Relaxed surfaces of Ca3Sn2O7 (Pnma)

Miller indices refer to the conventional cell with roughly a = 5.7 Å, b = 19.8 Å, c = 5.6 Å. A slab's termination, or an adsorbate's site, needn't be the most stable one. Unless it was free, the lattice is the bulk crystal's, which may come from another functional.

A (010) slab (12 Ca, 28 O and 8 Sn atoms), relaxed in r2SCAN:
48
Lattice="5.56 0 0 0 5.7217 0 0 0 32.7845" pbc="T T F"
O 5.068 1.079 7.532
O 3.272 3.94 7.532
Ca 2.925 1.689 7.736
Ca 5.415 4.549 7.736
O 1.728 0.224 9.085
O 1.052 3.085 9.085
Sn 0.021 1.338 9.473
Sn 2.759 4.199 9.473
O 3.848 2.443 9.896
O 4.492 5.303 9.896
O 0.575 1.552 11.449
O 2.205 4.412 11.449
Ca 2.854 1.011 11.452
Ca 5.486 3.872 11.452
O 3.88 2.474 12.992
O 4.46 5.335 12.992
Sn 0.007 1.328 13.422
Sn 2.773 4.189 13.422
O 1.673 0.166 13.829
O 1.107 3.027 13.829
Ca 2.833 1.64 15.212
Ca 5.507 4.501 15.212
O 5.064 1.131 15.387
O 3.276 3.992 15.387
O 2.284 1.73 17.397
O 0.496 4.591 17.397
Ca 0.053 1.221 17.572
Ca 2.727 4.082 17.572
O 4.453 2.695 18.955
O 3.887 5.555 18.955
Sn 2.787 1.533 19.362
Sn 5.552 4.394 19.362
O 1.1 0.387 19.792
O 1.68 3.248 19.792
O 3.355 1.309 21.336
Ca 0.074 1.85 21.333
O 4.985 4.17 21.336
Ca 2.706 4.711 21.333
O 1.068 0.418 22.888
O 1.712 3.279 22.888
Sn 2.801 1.523 23.311
Sn 5.539 4.383 23.311
O 4.508 2.637 23.7
O 3.832 5.498 23.7
Ca 0.145 1.172 25.049
Ca 2.635 4.033 25.049
O 2.288 1.782 25.253
O 0.492 4.643 25.253

A (001) slab (24 Ca, 56 O and 16 Sn atoms), relaxed in r2SCAN:
96
Lattice="5.7217 0 0 0 19.7761 0 0 0 25.5713" pbc="T T F"
O 2.418 2.955 7.721
O 2.418 6.933 7.721
O 5.188 12.959 7.724
O 5.188 16.705 7.724
O 4.685 4.944 7.93
O 1.729 10.937 8.059
O 1.729 18.727 8.059
Ca 1.311 4.944 8.283
Ca 4.027 11.077 8.28
Ca 4.027 18.587 8.28
Ca 4.093 14.832 8.529
Ca 1.249 1.17 8.565
Sn 4.142 3.083 8.649
Sn 4.142 6.805 8.649
Ca 1.249 8.718 8.565
Sn 1.194 12.784 8.655
O 1.692 14.832 8.733
Sn 1.194 16.88 8.655
O 4.589 1.08 8.754
O 4.589 8.808 8.754
O 0.263 3.323 9.723
O 0.263 6.565 9.723
O 3.048 12.6 9.703
O 3.048 17.064 9.703
O 0.323 12.507 10.448
O 0.323 17.158 10.448
O 3.294 3.387 10.457
O 3.294 6.501 10.457
O 1.761 1.002 10.781
O 1.761 8.886 10.781
O 4.539 14.832 10.808
Ca 4.147 1.213 11.22
Ca 4.147 8.675 11.22
Sn 1.505 2.949 11.382
Ca 4.717 4.944 11.382
Sn 1.505 6.939 11.382
Sn 4.248 12.866 11.372
Ca 1.133 14.832 11.435
Sn 4.248 16.799 11.372
Ca 1.714 11.039 11.504
Ca 1.714 18.625 11.504
O 4.052 10.87 11.823
O 4.052 18.794 11.823
O 1.273 4.944 11.957
O 5.568 2.478 12.525
O 5.568 7.41 12.525
O 2.543 13.283 12.492
O 2.543 16.382 12.492
O 2.707 2.478 13.046
O 2.707 7.41 13.046
O 5.404 13.283 13.079
O 5.404 16.382 13.079
O 4.134 4.944 13.615
O 1.191 10.87 13.749
O 1.191 18.794 13.749
Ca 4.575 11.039 14.067
Ca 3.994 14.832 14.136
Ca 4.575 18.625 14.067
Sn 4.365 2.949 14.19
Ca 1.856 4.944 14.189
Sn 4.365 6.939 14.19
Sn 1.387 12.866 14.199
Sn 1.387 16.799 14.199
Ca 1.286 1.213 14.352
Ca 1.286 8.675 14.352
O 4.621 1.002 14.79
O 4.621 8.886 14.79
O 1.678 14.832 14.763
O 0.433 3.387 15.115
O 0.433 6.501 15.115
O 3.183 12.507 15.123
O 3.183 17.158 15.123
O 3.124 3.323 15.849
O 3.124 6.565 15.849
O 0.187 12.6 15.869
O 0.187 17.064 15.869
O 1.728 1.08 16.818
O 1.728 8.808 16.818
O 4.553 14.832 16.839
Sn 1.281 3.083 16.922
Sn 1.281 6.805 16.922
Sn 4.055 12.784 16.916
Sn 4.055 16.88 16.916
Ca 4.11 1.17 17.006
Ca 4.11 8.718 17.006
Ca 1.232 14.832 17.043
Ca 4.171 4.944 17.288
Ca 1.166 11.077 17.291
Ca 1.166 18.587 17.291
O 4.59 10.937 17.512
O 4.59 18.727 17.512
O 1.824 4.944 17.642
O 5.279 2.955 17.85
O 5.279 6.933 17.85
O 2.327 12.959 17.847
O 2.327 16.705 17.847

A (100) slab (24 Ca, 56 O and 16 Sn atoms), relaxed in r2SCAN:
96
Lattice="5.56 0 0 0 19.7761 0 0 0 26.1303" pbc="T T F"
O 1.858 2.864 7.733
O 1.858 7.024 7.733
O 0.98 13.057 7.884
O 0.98 16.607 7.884
Ca 2.675 4.944 8.41
O 5.113 1.006 8.481
O 5.113 8.882 8.481
Ca 0.126 11.064 8.587
O 3.333 14.832 8.578
Ca 0.126 18.601 8.587
Sn 0.175 2.877 8.745
Sn 0.175 7.011 8.745
O 0.331 4.944 8.763
Ca 2.913 1.22 8.908
Ca 2.913 8.669 8.908
Sn 2.621 12.946 8.944
Ca 5.554 14.832 8.931
Sn 2.621 16.718 8.944
O 2.381 10.893 9.041
O 2.381 18.771 9.041
O 3.944 3.341 9.777
O 3.944 6.547 9.777
O 4.41 12.488 9.91
O 4.41 17.176 9.91
O 1.104 2.616 10.52
O 1.104 7.272 10.52
O 1.692 13.283 10.711
O 1.692 16.381 10.711
Ca 5.502 4.944 11.18
O 3.294 0.994 11.373
O 3.294 8.894 11.373
Ca 2.713 11.061 11.4
O 4.91 14.832 11.438
Ca 2.713 18.603 11.4
Sn 2.84 2.957 11.544
Sn 2.84 6.931 11.544
O 2.283 4.944 11.661
Sn 5.487 12.893 11.688
Sn 5.487 16.771 11.688
Ca 5.519 1.195 11.903
Ca 5.519 8.693 11.903
O 0.425 10.912 11.85
O 0.425 18.752 11.85
Ca 2.673 14.832 12.13
O 4.528 3.398 12.676
O 4.528 6.491 12.676
O 3.821 12.497 12.843
O 3.821 17.167 12.843
O 1.739 2.609 13.287
O 1.739 7.279 13.287
O 1.032 13.286 13.454
O 1.032 16.379 13.454
Ca 2.887 4.944 14
Ca 0.041 11.083 14.227
Ca 0.041 18.581 14.227
O 5.135 1.024 14.28
O 5.135 8.864 14.28
Sn 0.073 3.005 14.442
Sn 0.073 6.883 14.442
O 3.277 14.832 14.469
Sn 2.72 12.845 14.587
Sn 2.72 16.819 14.587
Ca 2.847 1.173 14.73
O 0.65 4.944 14.692
Ca 2.847 8.715 14.73
O 2.266 10.882 14.757
O 2.266 18.782 14.757
Ca 0.058 14.832 14.95
O 3.868 3.395 15.419
O 3.868 6.493 15.419
O 4.456 12.504 15.61
O 4.456 17.16 15.61
O 1.15 2.6 16.22
O 1.15 7.288 16.22
O 1.616 13.229 16.354
O 1.616 16.435 16.354
O 3.179 1.005 17.089
O 3.179 8.883 17.089
Sn 2.939 3.058 17.186
Ca 0.006 4.944 17.2
Sn 2.939 6.83 17.186
Ca 2.647 11.108 17.222
Ca 2.647 18.557 17.222
Sn 5.385 12.765 17.386
O 5.229 14.832 17.367
Sn 5.385 16.899 17.386
Ca 5.434 1.175 17.543
Ca 5.434 8.713 17.543
O 2.227 4.944 17.553
O 0.447 10.894 17.65
O 0.447 18.77 17.65
Ca 2.885 14.832 17.72
O 4.58 3.169 18.247
O 4.58 6.719 18.247
O 3.702 12.752 18.398
O 3.702 16.912 18.398

A (011) slab (24 Ca, 56 O and 16 Sn atoms), relaxed in r2SCAN:
96
Lattice="5.7217 0 0 0 20.5429 0 0 0 26.4662" pbc="T T F"
O 2.319 1.904 7.816
O 0.542 12.175 7.816
Ca 1.126 0.067 8.213
O 3.982 10.152 8.236
Ca 1.735 10.338 8.213
O 4.601 20.423 8.236
O 4.66 3.647 8.571
O 3.923 13.918 8.571
Sn 4.054 1.708 8.724
Sn 4.529 11.98 8.724
O 2.359 5.568 8.95
O 0.502 15.84 8.95
Ca 1.241 3.546 8.989
Ca 1.619 13.818 8.989
Sn 4.068 5.154 9.824
Sn 4.515 15.426 9.824
O 0.258 1.576 9.902
O 2.603 11.847 9.902
O 1.151 9.247 10.095
O 1.71 19.518 10.095
Ca 1.185 6.93 10.321
Ca 1.676 17.201 10.321
O 3.25 1.343 10.544
O 4.535 7.001 10.491
Ca 4.438 9.318 10.459
O 5.332 11.615 10.544
O 4.048 17.272 10.491
Ca 4.144 19.589 10.459
O 0.187 4.61 10.831
O 2.674 14.882 10.831
Sn 1.471 0.646 11.332
Sn 1.39 10.918 11.332
O 3.204 4.293 11.434
O 5.379 14.564 11.434
Ca 4.688 2.56 11.869
Ca 3.895 12.831 11.869
O 3.069 10.083 12.221
O 5.514 20.355 12.221
O 1.228 2.375 12.494
Sn 1.452 4.447 12.528
O 1.713 6.483 12.467
O 1.633 12.647 12.494
Sn 1.409 14.719 12.528
O 1.148 16.755 12.467
O 0.225 9.946 12.748
O 2.636 20.218 12.748
Ca 4.092 6.159 12.792
Ca 4.49 16.43 12.792
O 5.497 4.577 13.719
Ca 1.63 8.365 13.674
O 3.085 14.849 13.719
Ca 1.231 18.636 13.674
Sn 4.27 10.076 13.939
Sn 4.312 20.348 13.939
O 4.089 1.877 13.972
O 4.009 8.04 13.999
O 4.494 12.148 13.972
O 4.574 18.312 13.999
O 2.653 4.44 14.245
O 0.208 14.712 14.245
Ca 1.827 1.692 14.597
Ca 1.034 11.964 14.597
O 2.518 10.231 15.032
O 0.343 20.502 15.032
Sn 4.331 3.606 15.134
Sn 4.251 13.877 15.134
O 5.534 9.913 15.635
O 3.048 20.184 15.635
O 0.389 2.909 15.922
O 2.472 13.18 15.922
Ca 1.283 5.206 16.007
O 1.187 7.523 15.975
Ca 1.578 15.477 16.007
O 1.674 17.794 15.975
Ca 4.537 7.594 16.145
Ca 4.045 17.865 16.145
O 4.571 5.277 16.371
O 4.012 15.548 16.371
O 3.119 2.677 16.564
Sn 1.654 9.369 16.642
O 5.464 12.948 16.564
Sn 1.207 19.641 16.642
Ca 4.102 0.706 17.478
O 3.363 8.955 17.516
Ca 4.48 10.977 17.478
O 5.22 19.227 17.516
Sn 1.193 2.544 17.742
Sn 1.668 12.815 17.742
O 1.799 0.606 17.895
O 1.062 10.877 17.895
O 1.74 4.372 18.23
O 1.121 14.643 18.23
Ca 3.987 4.185 18.253
Ca 4.596 14.457 18.253
O 5.18 2.348 18.65
O 3.403 12.62 18.65
